Relaxed structures from a DFT study of interstitial H in amorphous In-Ga-Zn oxide (In:Ga:Zn = 1:4:1)

They can include metastable forms and reference structures, such as a clean host or a free molecule. Learned potentials proposed many of the starting structures, and made any amorphous part.

A periodic cell (Ga48HIn12O102Zn12, charge +1), relaxed in r2SCAN:
175
Lattice="12.8658 0 0 0 12.8658 0 0 0 12.8658" pbc="T T T"
O 10.293 1.548 0.097
O 4.709 6.366 0.058
Ga 9.733 6.708 0.344
O 12.524 3.531 0.399
O 7.397 1.882 0.503
Ga 8.76 0.617 0.615
O 1.733 6.862 0.573
In 6.602 7.135 0.611
Zn 7.963 10.017 0.59
Ga 7.978 3.856 0.747
O 4.234 0.485 0.752
Zn 4.675 4.558 0.798
O 11.507 6.974 0.814
Ga 4.161 11.31 0.757
O 9.636 4.806 0.865
O 0.212 9.241 0.924
O 2.266 11.646 1.086
Zn 12.095 5.191 1.225
Ga 5.693 1.57 1.313
Ga 11.553 2.221 1.295
In 2.046 0.88 1.418
O 6.468 9.037 1.432
O 6.688 5.159 1.464
O 12.828 0.994 1.85
O 3.096 4.545 1.949
O 9.269 10.019 2.019
Ga 1.944 5.947 2.132
O 9.078 6.964 2.184
O 5.34 3.064 2.335
O 9.279 0.32 2.383
O 4.381 10.722 2.531
Ga 12.537 9.552 2.589
O 11.811 11.315 2.603
O 8.138 3.384 2.664
Ga 9.979 11.524 2.726
O 6.374 0.554 2.788
O 10.967 3.052 2.82
O 0.374 5.299 2.776
O 2.627 2.007 3.025
In 9.511 5.01 3.047
Ga 9.561 8.473 3.023
Ga 5.649 9.445 2.993
Zn 2.529 10.882 3.039
O 2.879 7.235 3.129
Ga 3.778 3.453 3.319
Ga 6.524 4.303 3.315
Ga 12.829 12.677 3.275
O 1.207 9.675 3.574
O 11.24 8.805 3.66
O 1.726 12.555 3.687
In 8.124 1.55 3.779
O 5.675 7.768 3.814
O 4.868 4.88 4.065
Ga 4.285 6.567 4.111
O 6.469 10.696 4.144
Ga 5.766 12.415 4.186
O 7.618 5.559 4.282
Ga 11.339 2.254 4.429
O 8.35 8.657 4.447
Ga 2.01 8.251 4.506
O 9.509 11.42 4.53
O 11.8 0.435 4.649
Ga 2.808 0.984 4.603
O 10.657 5.652 4.579
In 12.786 5.409 4.834
O 0.393 7.446 4.753
O 4.119 2.385 4.912
O 6.976 3.022 5.02
Ga 7.231 7.253 4.981
Ga 8.046 10.39 5.013
O 4.102 12.446 5.021
O 9.68 2.055 5.188
O 3.347 9.403 5.201
O 12.522 3.279 5.329
O 7.076 0.303 5.378
Ga 12.014 8.71 5.455
Ga 10.951 11.9 5.618
O 3.366 6.925 5.692
H 4.175 2.733 5.814
O 12.167 10.58 5.788
O 1.785 4.822 5.906
Zn 7.713 4.552 6.063
Ga 3.527 11.027 6.128
O 1.912 1.521 6.202
Ga 6.565 1.828 6.352
Ga 1.113 3.21 6.437
Ga 10.229 6.058 6.372
O 6.113 7.599 6.438
O 8.453 6.767 6.544
O 10.649 8.053 6.511
Ga 4.427 8.356 6.521
O 1.799 11.527 6.617
O 8.088 10.542 6.823
O 12.002 5.777 6.905
Ga 9.774 2.584 6.977
O 9.428 4.369 6.976
O 0.511 8.619 6.962
O 4.833 10.142 7.08
Zn 8.197 12.531 7.126
O 10.197 12.552 7.141
Ga 2.719 5.941 7.219
Zn 9.09 8.798 7.244
O 5.173 2.225 7.439
Ga 0.534 10.373 7.433
O 8.145 1.759 7.535
O 6.456 5.01 7.481
Ga 1.905 0.283 7.556
Ga 7.117 6.76 7.906
Ga 12.733 7.15 7.875
O 11.217 2.007 7.958
O 3.525 4.429 8.027
O 3.826 7.522 8.073
O 6.447 12.584 8.14
O 0.925 3.28 8.285
O 3.551 12.564 8.253
Ga 5.324 3.964 8.429
In 6.419 10.446 8.392
O 1.442 6.404 8.547
O 7.601 8.62 8.528
Ga 11.481 12.831 8.46
O 12.064 10.943 8.569
O 0.503 0.392 8.696
Ga 5.022 0.862 8.827
O 1.917 10 8.939
Ga 12.08 3.241 9.018
Ga 2.523 3.485 9.262
O 11.7 7.714 9.312
Ga 3.011 8.533 9.343
Ga 7.934 1.676 9.421
O 3.505 1.996 9.643
O 11.132 4.705 9.562
O 7.813 6.343 9.587
Ga 3.113 11.311 9.582
O 6.336 2.55 9.666
O 4.35 9.935 9.834
O 9.265 2.778 10.011
O 10.944 0.08 10.222
O 5.123 4.768 10.16
In 8.973 4.796 10.248
In 11.929 9.713 10.278
O 8.162 0.189 10.425
Ga 11.524 6.277 10.444
Zn 1.663 6.133 10.524
O 6.931 10.444 10.463
O 5.243 0.145 10.598
In 8.235 8.303 10.565
O 9.85 9.792 10.613
O 12.47 2.335 10.67
In 0.429 0.239 10.826
O 3.146 7.364 10.765
Zn 9.556 11.662 10.847
O 1.965 4.186 10.867
Zn 4.953 6.508 10.855
O 2.443 12.188 11.04
Zn 10.518 1.79 11.066
Ga 6.011 3.545 11.21
O 9.903 6.409 11.315
O 0.642 8.73 11.299
Ga 6.771 12.131 11.284
O 6.085 8.034 11.363
Ga 5.291 9.707 11.444
In 3.707 1.192 11.585
O 0.046 6.049 11.569
O 12.638 11.35 11.609
O 7.569 4.283 11.838
Ga 0.763 3.243 11.863
O 1.687 1.621 12.303
In 1.412 10.397 12.444
O 4.906 2.855 12.503
O 3.584 9.666 12.598
O 5.702 11.172 12.592
O 8.414 8.037 12.699
O 8.355 11.85 12.663
Ga 0.159 7.624 12.771
Zn 3.295 7.731 12.781

A periodic cell (Ga48HIn12O102Zn12, charge +1), relaxed in HSE06:
175
Lattice="12.8658 0 0 0 12.8658 0 0 0 12.8658" pbc="T T T"
O 10.298 1.526 0.104
O 4.709 6.378 0.056
O 12.521 3.524 0.384
Ga 9.74 6.7 0.355
O 7.401 1.889 0.525
Ga 8.756 0.618 0.622
O 1.727 6.894 0.608
In 6.595 7.143 0.591
Zn 7.978 10.009 0.596
O 4.251 0.485 0.736
Ga 4.159 11.305 0.741
Ga 7.968 3.864 0.754
Zn 4.662 4.561 0.79
O 11.514 6.958 0.814
O 9.618 4.809 0.888
O 0.182 9.259 0.926
O 2.27 11.659 1.071
Zn 12.119 5.183 1.236
Ga 5.696 1.57 1.323
Ga 11.56 2.213 1.289
In 2.056 0.881 1.4
O 6.483 9.024 1.437
O 6.69 5.18 1.458
O 12.846 0.994 1.838
O 3.088 4.541 1.949
O 9.278 10.025 2.028
Ga 1.951 5.95 2.144
O 9.101 6.978 2.19
O 5.345 3.077 2.318
O 9.249 0.314 2.392
O 4.373 10.694 2.504
Ga 12.532 9.565 2.597
O 11.807 11.326 2.612
O 8.129 3.405 2.678
Ga 9.976 11.533 2.733
O 6.364 0.579 2.813
O 10.969 3.031 2.81
O 0.386 5.302 2.791
O 2.663 1.979 3.001
In 9.492 5.032 3.049
Ga 9.567 8.484 3.037
Ga 5.654 9.447 2.987
Zn 2.526 10.892 3.019
O 2.882 7.221 3.153
Ga 3.785 3.446 3.306
Ga 6.519 4.329 3.297
Ga 12.831 12.69 3.265
O 1.219 9.666 3.55
O 11.247 8.81 3.668
O 1.721 12.553 3.689
In 8.115 1.573 3.785
O 5.665 7.786 3.835
O 4.867 4.883 4.043
Ga 4.291 6.569 4.131
O 6.473 10.709 4.128
Ga 5.777 12.428 4.204
O 7.604 5.574 4.281
Ga 11.332 2.255 4.425
O 8.342 8.665 4.448
Ga 2.006 8.253 4.497
O 9.518 11.41 4.534
O 11.799 0.436 4.636
Ga 2.811 0.976 4.593
O 10.658 5.641 4.568
In 12.784 5.413 4.84
O 0.399 7.449 4.774
O 4.093 2.393 4.906
O 6.976 3.014 5.037
Ga 7.223 7.265 4.99
Ga 8.043 10.399 5.005
O 4.101 12.432 5.013
O 9.68 2.046 5.187
O 3.333 9.381 5.226
O 12.516 3.278 5.321
O 7.085 0.307 5.386
Ga 12.014 8.709 5.469
Ga 10.964 11.899 5.61
O 3.384 6.901 5.712
H 4.195 2.727 5.805
O 12.172 10.577 5.797
O 1.769 4.813 5.912
Zn 7.7 4.558 6.06
Ga 3.527 11.012 6.123
O 1.9 1.509 6.184
Ga 6.59 1.824 6.374
Ga 1.104 3.198 6.426
Ga 10.224 6.056 6.355
O 8.452 6.771 6.536
O 6.112 7.595 6.454
O 10.639 8.05 6.501
Ga 4.423 8.343 6.536
O 1.806 11.509 6.626
O 8.081 10.54 6.813
O 9.428 4.368 6.948
O 11.99 5.784 6.893
Ga 9.778 2.59 6.971
O 0.489 8.615 6.985
O 4.833 10.136 7.08
Zn 8.209 12.528 7.129
O 10.212 12.538 7.135
Ga 2.708 5.928 7.219
Zn 9.083 8.798 7.239
O 5.186 2.229 7.439
Ga 0.533 10.364 7.446
Ga 1.895 0.274 7.537
O 6.466 5.015 7.499
O 8.161 1.755 7.551
Ga 7.138 6.756 7.911
Ga 12.723 7.138 7.882
O 11.204 2.008 7.965
O 3.527 4.431 8.035
O 3.796 7.535 8.08
O 6.442 12.582 8.129
O 0.928 3.249 8.275
O 3.537 12.58 8.255
Ga 5.325 3.967 8.431
In 6.422 10.45 8.372
O 1.424 6.371 8.535
O 7.597 8.623 8.53
Ga 11.475 12.81 8.465
O 12.062 10.926 8.582
O 0.495 0.371 8.678
Ga 5.019 0.863 8.819
O 1.914 10.01 8.948
Ga 12.087 3.224 9.021
Ga 2.519 3.476 9.251
O 11.707 7.697 9.329
Ga 7.941 1.69 9.434
Ga 3.014 8.556 9.351
O 3.524 2.011 9.647
O 11.155 4.687 9.579
O 7.874 6.355 9.579
Ga 3.104 11.326 9.579
O 6.346 2.563 9.662
O 4.335 9.95 9.835
O 9.264 2.786 10.041
O 10.933 0.067 10.216
O 5.147 4.784 10.154
In 8.985 4.797 10.279
In 11.918 9.706 10.284
O 8.151 0.19 10.42
O 6.918 10.451 10.438
Zn 1.659 6.127 10.505
Ga 11.537 6.26 10.458
O 5.245 0.159 10.59
In 8.227 8.309 10.558
O 9.845 9.783 10.62
O 12.487 2.305 10.669
In 0.446 0.232 10.802
O 1.946 4.176 10.848
O 3.13 7.375 10.762
Zn 4.93 6.515 10.857
Zn 9.547 11.659 10.861
O 2.444 12.219 11.024
Zn 10.526 1.774 11.07
Ga 6.015 3.553 11.202
O 9.929 6.37 11.342
O 0.619 8.749 11.318
Ga 6.762 12.129 11.265
O 6.081 8.044 11.355
Ga 5.285 9.713 11.428
In 3.721 1.204 11.579
O 0.063 6.066 11.576
O 12.651 11.362 11.593
O 7.569 4.278 11.843
Ga 0.77 3.225 11.861
O 1.713 1.63 12.306
O 4.908 2.867 12.488
In 1.388 10.402 12.459
O 3.565 9.679 12.583
O 5.696 11.166 12.572
O 8.41 8.011 12.684
O 8.348 11.856 12.663
Ga 0.155 7.63 12.782
Zn 3.284 7.739 12.775

A periodic cell (Ga48HIn12O102Zn12, charge -1), relaxed in r2SCAN:
175
Lattice="12.8658 0 0 0 12.8658 0 0 0 12.8658" pbc="T T T"
O 10.239 1.56 0.104
O 4.712 6.349 0.072
O 12.488 3.539 0.383
Ga 9.725 6.713 0.389
O 7.359 1.842 0.544
Ga 8.734 0.588 0.637
O 1.733 6.865 0.572
In 6.605 7.112 0.642
Zn 7.948 9.99 0.599
Ga 4.131 11.252 0.736
O 4.232 0.443 0.765
Ga 7.977 3.824 0.791
Zn 4.667 4.526 0.79
O 11.507 6.957 0.831
O 9.624 4.811 0.923
O 0.207 9.22 0.895
O 2.242 11.62 1.048
Ga 11.515 2.228 1.28
Zn 12.04 5.162 1.285
In 2.001 0.83 1.375
Ga 5.671 1.521 1.379
O 6.697 5.141 1.498
O 6.479 9.008 1.455
O 12.766 0.958 1.748
O 3.056 4.531 1.904
O 9.302 9.977 1.967
Ga 1.926 5.939 2.125
O 9.067 6.989 2.233
O 5.289 3.064 2.303
O 9.276 0.276 2.395
O 4.277 10.531 2.436
O 11.825 11.276 2.507
Ga 12.534 9.516 2.567
O 8.132 3.343 2.698
Ga 9.996 11.482 2.692
O 10.988 3.072 2.812
O 0.361 5.307 2.796
O 6.305 0.599 2.905
O 2.498 2.016 2.944
Ga 5.613 9.403 3.005
In 9.45 5.023 3.094
O 2.874 7.197 3.137
Ga 9.526 8.513 3.102
Zn 2.516 10.896 3.07
Ga 12.751 12.682 3.195
Ga 3.703 3.426 3.273
Ga 6.498 4.27 3.334
O 1.206 9.636 3.55
O 11.268 8.734 3.645
O 1.636 12.554 3.617
O 5.671 7.705 3.788
In 8.127 1.497 3.87
O 4.827 4.846 4.038
Ga 4.278 6.534 4.133
O 6.312 10.634 4.197
O 7.593 5.537 4.333
Ga 11.327 2.277 4.433
Ga 5.813 12.444 4.354
Ga 2.725 0.977 4.529
Ga 2.012 8.227 4.494
O 8.289 8.754 4.479
O 9.734 11.114 4.478
O 11.727 0.435 4.57
O 10.645 5.633 4.599
O 0.409 7.427 4.802
O 3.951 12.326 4.822
O 3.894 2.449 4.885
In 12.77 5.401 4.863
O 6.823 3.009 4.956
Ga 7.23 7.286 4.977
Ga 7.998 10.639 4.997
O 7.633 12.643 5.074
O 9.667 2.188 5.192
O 3.335 9.367 5.199
O 12.555 3.27 5.308
Ga 12.032 8.72 5.45
Ga 10.988 11.858 5.604
O 3.37 6.907 5.707
H 5.684 0.63 5.818
Ga 5.425 2.179 5.817
O 12.253 10.577 5.781
O 1.758 4.839 5.944
Zn 7.656 4.43 6.095
Ga 3.515 11.009 6.08
O 1.817 1.458 6.157
Ga 1.151 3.188 6.424
Ga 10.196 6.051 6.382
O 6.101 7.618 6.436
O 8.464 6.831 6.531
O 10.679 8.06 6.517
Ga 4.42 8.367 6.527
O 1.818 11.509 6.64
O 8.105 10.57 6.836
O 11.963 5.759 6.927
Ga 9.765 2.591 7.025
O 9.375 4.386 7.003
O 0.518 8.613 7.003
Zn 8.1 12.725 7.014
Zn 9.058 8.85 7.109
O 4.821 10.169 7.072
O 10.245 12.563 7.086
Ga 2.66 5.987 7.244
O 6.436 5.072 7.471
Ga 0.549 10.369 7.455
Ga 1.92 0.278 7.55
O 8.279 1.711 7.632
O 5.102 2.405 7.585
O 11.267 2.033 7.939
Ga 7.146 6.793 7.896
Ga 12.662 7.164 7.879
O 3.759 7.567 8.067
O 3.49 4.573 8.152
O 6.451 12.588 8.178
O 0.961 3.258 8.282
In 6.47 10.477 8.347
O 3.576 12.636 8.252
Ga 5.291 4.068 8.444
Ga 11.478 12.839 8.427
O 7.592 8.622 8.522
O 1.367 6.416 8.562
O 12.053 10.931 8.568
O 0.508 0.37 8.684
Ga 5.107 0.934 8.845
Ga 12.11 3.25 9.014
O 1.927 10.051 8.975
Ga 2.53 3.489 9.291
O 11.639 7.712 9.33
Ga 7.998 1.643 9.431
Ga 3.004 8.576 9.368
O 11.15 4.7 9.565
O 7.861 6.349 9.577
Ga 3.175 11.364 9.569
O 3.504 2.016 9.703
O 6.365 2.423 9.752
O 4.363 9.944 9.818
O 9.28 2.786 10.089
O 10.942 0.079 10.196
O 5.223 4.755 10.193
In 8.969 4.788 10.284
In 11.909 9.709 10.271
O 8.174 0.188 10.512
Zn 1.649 6.144 10.506
Ga 11.513 6.266 10.458
O 6.943 10.43 10.462
O 5.204 0.073 10.598
In 8.222 8.315 10.554
O 12.481 2.329 10.667
O 9.842 9.792 10.655
In 0.439 0.228 10.802
O 3.153 7.353 10.755
Zn 9.545 11.662 10.843
O 1.948 4.203 10.887
Zn 4.953 6.487 10.874
O 2.442 12.187 11.036
Zn 10.542 1.774 11.08
Ga 6.046 3.469 11.233
O 0.627 8.711 11.274
Ga 6.759 12.113 11.291
O 9.915 6.362 11.366
O 6.081 8.017 11.361
Ga 5.302 9.694 11.416
In 3.716 1.173 11.602
O 0.045 6.051 11.569
O 12.627 11.347 11.595
Ga 0.758 3.241 11.874
O 7.573 4.256 11.885
O 1.676 1.615 12.287
In 1.402 10.377 12.406
O 4.883 2.843 12.5
O 3.559 9.643 12.532
O 5.694 11.133 12.596
O 8.401 8.003 12.694
O 8.332 11.818 12.703
Ga 0.149 7.603 12.764
Zn 3.299 7.719 12.777

A periodic cell (Ga48HIn12O102Zn12, charge -1), relaxed in HSE06:
175
Lattice="12.8658 0 0 0 12.8658 0 0 0 12.8658" pbc="T T T"
O 10.253 1.53 0.107
O 4.716 6.36 0.068
O 12.487 3.528 0.371
Ga 9.733 6.706 0.399
Ga 8.732 0.589 0.638
O 7.367 1.851 0.561
O 1.73 6.894 0.604
In 6.602 7.116 0.623
Zn 7.96 9.986 0.605
O 4.249 0.442 0.747
Ga 4.133 11.248 0.72
Ga 7.966 3.835 0.804
Zn 4.661 4.531 0.788
O 11.514 6.938 0.835
O 9.607 4.817 0.95
O 0.18 9.233 0.9
O 2.249 11.628 1.037
Ga 11.528 2.211 1.273
Zn 12.053 5.145 1.302
In 2.013 0.828 1.357
Ga 5.674 1.524 1.379
O 6.698 5.161 1.499
O 6.49 8.995 1.456
O 12.79 0.953 1.741
O 3.049 4.528 1.904
O 9.306 9.988 1.977
Ga 1.931 5.94 2.135
O 9.085 7.009 2.238
O 5.295 3.073 2.291
O 9.253 0.273 2.397
O 4.28 10.522 2.418
O 11.822 11.289 2.52
Ga 12.528 9.529 2.576
O 8.127 3.361 2.713
Ga 9.996 11.494 2.698
O 10.997 3.045 2.8
O 0.372 5.306 2.811
O 6.298 0.621 2.915
O 2.54 1.984 2.923
Ga 5.621 9.406 2.997
Zn 2.516 10.898 3.046
In 9.421 5.055 3.098
Ga 9.529 8.529 3.114
O 2.872 7.184 3.159
Ga 12.764 12.69 3.192
Ga 3.71 3.419 3.261
Ga 6.494 4.279 3.334
O 1.215 9.629 3.53
O 1.642 12.549 3.621
O 11.269 8.748 3.655
O 5.659 7.725 3.811
In 8.119 1.508 3.872
O 4.823 4.851 4.018
Ga 4.282 6.536 4.149
O 6.324 10.648 4.172
O 7.58 5.555 4.331
Ga 5.815 12.45 4.349
Ga 11.322 2.274 4.426
Ga 2.737 0.969 4.522
Ga 2.005 8.229 4.487
O 8.284 8.762 4.482
O 9.728 11.129 4.481
O 11.736 0.435 4.562
O 10.645 5.622 4.586
O 0.41 7.431 4.816
O 3.961 12.32 4.833
O 3.887 2.454 4.878
In 12.768 5.404 4.867
O 6.814 3.016 4.957
Ga 7.221 7.3 4.986
Ga 7.995 10.652 4.996
O 7.623 12.655 5.074
O 9.668 2.165 5.189
O 3.321 9.347 5.221
O 12.546 3.269 5.303
Ga 12.029 8.718 5.464
Ga 10.998 11.86 5.596
O 3.386 6.885 5.724
H 5.676 0.636 5.822
Ga 5.415 2.188 5.812
O 12.252 10.574 5.79
O 1.743 4.83 5.949
O 1.82 1.452 6.144
Zn 7.646 4.441 6.095
Ga 3.514 10.994 6.077
Ga 1.139 3.177 6.414
Ga 10.192 6.049 6.365
O 8.463 6.829 6.526
O 6.101 7.613 6.451
O 10.667 8.058 6.508
Ga 4.417 8.352 6.54
O 1.824 11.492 6.649
O 8.096 10.57 6.83
O 11.953 5.77 6.912
Ga 9.769 2.59 7.017
O 9.379 4.379 6.968
O 0.495 8.609 7.02
Zn 8.091 12.736 7.013
Zn 9.051 8.851 7.106
O 4.821 10.159 7.07
O 10.259 12.552 7.082
Ga 2.651 5.974 7.243
Ga 1.911 0.269 7.532
O 6.448 5.076 7.493
Ga 0.546 10.362 7.466
O 5.113 2.413 7.584
O 8.301 1.706 7.653
O 11.259 2.035 7.945
Ga 7.167 6.79 7.903
Ga 12.654 7.153 7.886
O 3.733 7.575 8.072
O 3.492 4.573 8.158
O 6.437 12.582 8.17
O 0.964 3.231 8.273
In 6.471 10.48 8.329
O 3.56 12.649 8.258
Ga 5.292 4.071 8.446
Ga 11.472 12.82 8.43
O 7.588 8.624 8.523
O 1.354 6.39 8.551
O 12.054 10.915 8.582
O 0.501 0.351 8.668
Ga 5.106 0.937 8.84
Ga 12.119 3.233 9.017
O 1.923 10.056 8.981
Ga 2.527 3.481 9.281
O 11.648 7.696 9.346
Ga 8.006 1.657 9.446
Ga 3.006 8.592 9.373
O 11.174 4.684 9.578
O 7.917 6.362 9.574
Ga 3.163 11.374 9.566
O 3.523 2.033 9.707
O 6.372 2.43 9.75
O 4.347 9.957 9.82
O 9.277 2.797 10.12
O 10.934 0.068 10.19
O 5.245 4.769 10.188
In 8.978 4.791 10.318
In 11.899 9.702 10.278
O 6.93 10.434 10.437
O 8.164 0.187 10.507
Zn 1.647 6.138 10.491
Ga 11.526 6.249 10.47
In 8.212 8.326 10.547
O 5.206 0.087 10.594
O 12.498 2.299 10.665
O 9.838 9.783 10.657
In 0.452 0.218 10.778
O 3.141 7.361 10.752
O 1.928 4.192 10.868
Zn 4.936 6.493 10.876
Zn 9.538 11.66 10.854
O 2.441 12.212 11.023
Zn 10.55 1.761 11.08
Ga 6.049 3.474 11.226
O 0.604 8.729 11.295
Ga 6.751 12.111 11.272
O 9.944 6.321 11.394
O 6.078 8.027 11.352
Ga 5.296 9.699 11.4
In 3.727 1.183 11.595
O 0.061 6.067 11.576
O 12.639 11.357 11.583
Ga 0.764 3.223 11.871
O 7.57 4.252 11.894
O 1.701 1.622 12.29
In 1.379 10.379 12.424
O 4.887 2.853 12.489
O 3.543 9.654 12.523
O 5.69 11.125 12.577
O 8.398 7.977 12.679
O 8.327 11.823 12.7
Ga 0.146 7.606 12.777
Zn 3.291 7.724 12.77

A periodic cell (Ga48HIn12O102Zn12, charge +1), relaxed in r2SCAN:
175
Lattice="12.8658 0 0 0 12.8658 0 0 0 12.8658" pbc="T T T"
O 4.72 6.373 0.039
O 10.282 1.524 0.15
O 12.516 3.53 0.411
Ga 9.748 6.705 0.356
O 7.389 1.862 0.457
Ga 8.742 0.59 0.615
O 1.738 6.879 0.6
In 6.615 7.121 0.586
Zn 7.991 9.987 0.593
O 4.186 0.517 0.711
Ga 7.998 3.865 0.748
Zn 4.672 4.599 0.784
O 11.517 6.984 0.827
Ga 4.157 11.307 0.772
O 9.656 4.797 0.874
O 0.206 9.258 0.934
Ga 5.614 1.704 1.008
O 2.283 11.653 1.105
Zn 12.113 5.202 1.224
Ga 11.552 2.228 1.32
O 6.457 9.02 1.406
In 2.032 0.906 1.459
O 6.697 5.16 1.477
O 12.808 0.974 1.843
O 3.1 4.53 1.911
O 9.267 9.998 2.047
Ga 1.95 5.929 2.139
O 5.337 3.052 2.242
O 9.093 6.945 2.193
O 9.099 0.27 2.426
O 8.146 3.347 2.64
Ga 12.535 9.565 2.6
O 4.425 10.741 2.568
O 11.781 11.323 2.619
Ga 9.945 11.52 2.748
O 6.048 0.64 2.847
O 0.378 5.293 2.785
O 10.957 3.028 2.856
Ga 9.581 8.449 3.038
Ga 5.659 9.386 2.981
O 2.438 2.12 3.102
In 9.521 4.988 3.062
Zn 2.551 10.883 3.065
O 2.888 7.199 3.157
H 5.516 1.367 3.256
Ga 3.777 3.397 3.272
Ga 6.536 4.299 3.304
Ga 12.818 12.678 3.281
O 1.221 9.675 3.569
O 1.736 12.574 3.644
O 11.255 8.797 3.671
O 5.683 7.72 3.816
In 8.173 1.577 3.887
O 4.84 4.803 4.052
Ga 4.291 6.513 4.133
O 6.542 10.645 4.091
Ga 5.682 12.245 4.226
O 7.632 5.536 4.288
Ga 11.366 2.26 4.475
Ga 2.009 8.241 4.502
O 8.373 8.626 4.464
Ga 2.824 0.966 4.595
O 4.385 2.039 4.625
O 10.667 5.633 4.595
O 9.499 11.438 4.552
O 11.804 0.433 4.662
O 0.401 7.439 4.767
O 6.937 3.073 4.925
In 12.798 5.401 4.851
Ga 7.259 7.22 5.001
Ga 8.082 10.352 5.042
O 4.035 12.311 5.05
O 9.703 2.077 5.23
O 3.324 9.36 5.244
O 6.874 0.398 5.328
O 12.564 3.274 5.347
Ga 12.016 8.702 5.471
Ga 10.947 11.9 5.647
O 3.421 6.877 5.723
Ga 5.788 1.951 5.82
O 12.16 10.573 5.791
O 1.798 4.834 5.918
Zn 7.721 4.472 6.099
O 2 1.539 6.206
Ga 3.473 10.965 6.215
Ga 1.166 3.21 6.445
Ga 10.23 6.033 6.389
O 6.144 7.605 6.449
O 10.644 8.055 6.519
Ga 4.442 8.318 6.542
O 8.467 6.744 6.553
O 1.756 11.534 6.636
O 8.076 10.599 6.83
O 12.006 5.78 6.918
O 9.436 4.346 7.002
O 0.498 8.621 6.976
Ga 9.759 2.545 7.052
O 4.83 10.1 7.108
O 10.189 12.555 7.145
Zn 8.051 12.678 7.059
Ga 2.736 5.93 7.244
Zn 9.111 8.823 7.267
Ga 0.503 10.376 7.449
O 5.156 2.215 7.476
O 6.449 5.005 7.467
Ga 1.917 0.297 7.569
O 8.239 1.694 7.629
Ga 7.135 6.741 7.906
Ga 12.736 7.149 7.893
O 11.255 2.006 7.975
O 3.529 4.434 8.056
O 3.848 7.499 8.104
O 3.553 12.534 8.248
O 6.422 12.519 8.195
O 0.942 3.281 8.29
Ga 5.334 3.93 8.407
In 6.438 10.425 8.398
O 7.631 8.621 8.529
Ga 11.46 12.852 8.455
O 1.451 6.417 8.564
O 12.052 10.948 8.598
O 0.504 0.391 8.696
Ga 5.06 0.837 8.808
O 1.922 9.981 8.925
Ga 12.101 3.243 9.029
Ga 2.532 3.479 9.274
O 11.706 7.715 9.332
Ga 7.968 1.674 9.437
Ga 3.006 8.517 9.352
O 3.475 1.964 9.622
O 11.153 4.708 9.57
O 7.822 6.342 9.593
Ga 3.111 11.29 9.578
O 6.348 2.537 9.671
O 4.338 9.918 9.866
O 9.266 2.79 10.107
O 5.138 4.774 10.138
O 10.942 0.086 10.233
In 8.989 4.802 10.258
In 11.925 9.713 10.299
O 8.156 0.215 10.512
Zn 1.67 6.117 10.537
Ga 11.539 6.275 10.46
O 6.93 10.431 10.489
O 5.221 0.138 10.602
In 8.244 8.306 10.57
O 9.846 9.794 10.628
O 12.468 2.334 10.686
In 0.382 0.221 10.818
Zn 4.958 6.514 10.824
O 3.144 7.355 10.781
O 1.968 4.173 10.885
Zn 9.545 11.666 10.86
O 2.406 12.158 11.03
Zn 10.526 1.786 11.112
Ga 6.034 3.563 11.175
O 9.916 6.407 11.329
O 0.655 8.74 11.312
Ga 6.753 12.128 11.277
O 6.097 8.029 11.36
In 3.625 1.135 11.528
Ga 5.297 9.705 11.464
O 0.057 6.053 11.592
O 12.616 11.344 11.642
Ga 0.762 3.23 11.879
O 7.557 4.321 11.86
O 1.663 1.605 12.325
O 4.891 2.862 12.444
In 1.411 10.411 12.46
O 3.596 9.663 12.63
O 5.694 11.194 12.608
O 8.429 8.031 12.707
O 8.372 11.811 12.695
Ga 0.169 7.637 12.785
Zn 3.297 7.73 12.783
